Relaxed structures: R-3m SrZrN2(10-14) on P2/c ScTaO4(010)

2 cells of SrZrN2(10-14) on 2 of ScTaO4(010), with [1-210] along [101]; the film is strained by +4.8% and −1.9% in the plane and −0.2% along its normal. The learned potential PET-MAD placed the film on the substrate, for up to three pairs of terminations. DFT then relaxed up to 6 Å on each side of the interface, with the rest of the substrate held and the rest of the film rigid, and the same atoms of each slab alone.

The strained slab of R-3m SrZrN2(10-14) alone (40 N, 20 Sr and 20 Zr atoms), relaxed in r2SCAN+rVV10:
80
Lattice="-4.6735 5.1068 0 -4.9332 -5.1068 0 0 0 35.84" pbc="T T F"
Sr -5.129 -1.598 6.775
Sr -7.465 0.956 6.775
N -5.462 -4.466 6.972
N -7.798 -1.913 6.972
N -2.614 -1.612 7.218
N -4.951 0.941 7.218
Zr -2.792 1.093 7.186
Zr -5.129 3.647 7.186
N -2.841 1.008 9.258
N -5.178 3.562 9.258
Sr -5.181 -4.007 9.416
Zr -2.696 -1.675 9.397
Sr -7.517 -1.454 9.416
Zr -5.033 0.879 9.396
N -4.942 -1.305 9.561
N -7.279 1.249 9.561
N -2.743 -1.61 11.673
N -5.08 0.944 11.673
Zr -4.986 -1.419 11.844
Zr -7.323 1.135 11.844
Sr -2.522 1.138 11.843
Sr -4.859 3.692 11.843
N -4.898 -3.777 12.012
N -7.234 -1.223 12.012
N -5.03 -1.491 14.105
N -7.367 1.062 14.105
Zr -4.937 -3.853 14.275
Zr -7.273 -1.3 14.275
Sr -2.472 -1.296 14.274
Sr -4.809 1.257 14.274
N -2.251 1.449 14.444
N -4.588 4.002 14.444
N -4.981 -3.926 16.536
N -7.318 -1.373 16.536
Sr -4.76 -1.178 16.706
Sr -7.096 1.376 16.706
Zr -2.291 1.372 16.706
Zr -4.627 3.925 16.706
N -2.202 -0.986 16.875
N -4.539 1.567 16.875
N -2.335 1.299 18.967
N -4.672 3.853 18.967
Sr -4.71 -3.613 19.137
Sr -7.047 -1.059 19.137
Zr -2.241 -1.063 19.138
Zr -4.578 1.491 19.138
N -4.489 -0.867 19.306
N -6.826 1.686 19.306
N -2.285 -1.135 21.398
N -4.622 1.418 21.398
Zr -4.528 -0.944 21.569
Zr -6.865 1.609 21.569
Sr -2.064 1.613 21.568
Sr -4.401 4.166 21.568
N -4.439 -3.302 21.737
N -6.776 -0.749 21.737
N -4.572 -1.017 23.83
N -6.909 1.537 23.83
Zr -4.478 -3.379 24
Zr -6.815 -0.826 24
Sr -2.014 -0.822 23.999
Sr -4.351 1.731 23.999
N -1.793 1.923 24.169
N -4.13 4.476 24.169
N -4.522 -3.484 26.281
N -6.859 -0.931 26.281
Sr -4.271 -0.789 26.418
Sr -6.608 1.764 26.418
Zr -1.852 2.014 26.448
Zr -4.188 4.567 26.448
N -1.688 -0.727 26.586
N -4.025 1.827 26.586
N -1.926 1.918 28.618
N -4.263 4.472 28.618
Zr -1.742 -0.798 28.661
Zr -4.079 1.755 28.661
N -4.019 -0.346 28.875
N -6.356 2.208 28.875
Sr -4.336 -3.196 29.074
Sr -6.673 -0.643 29.074
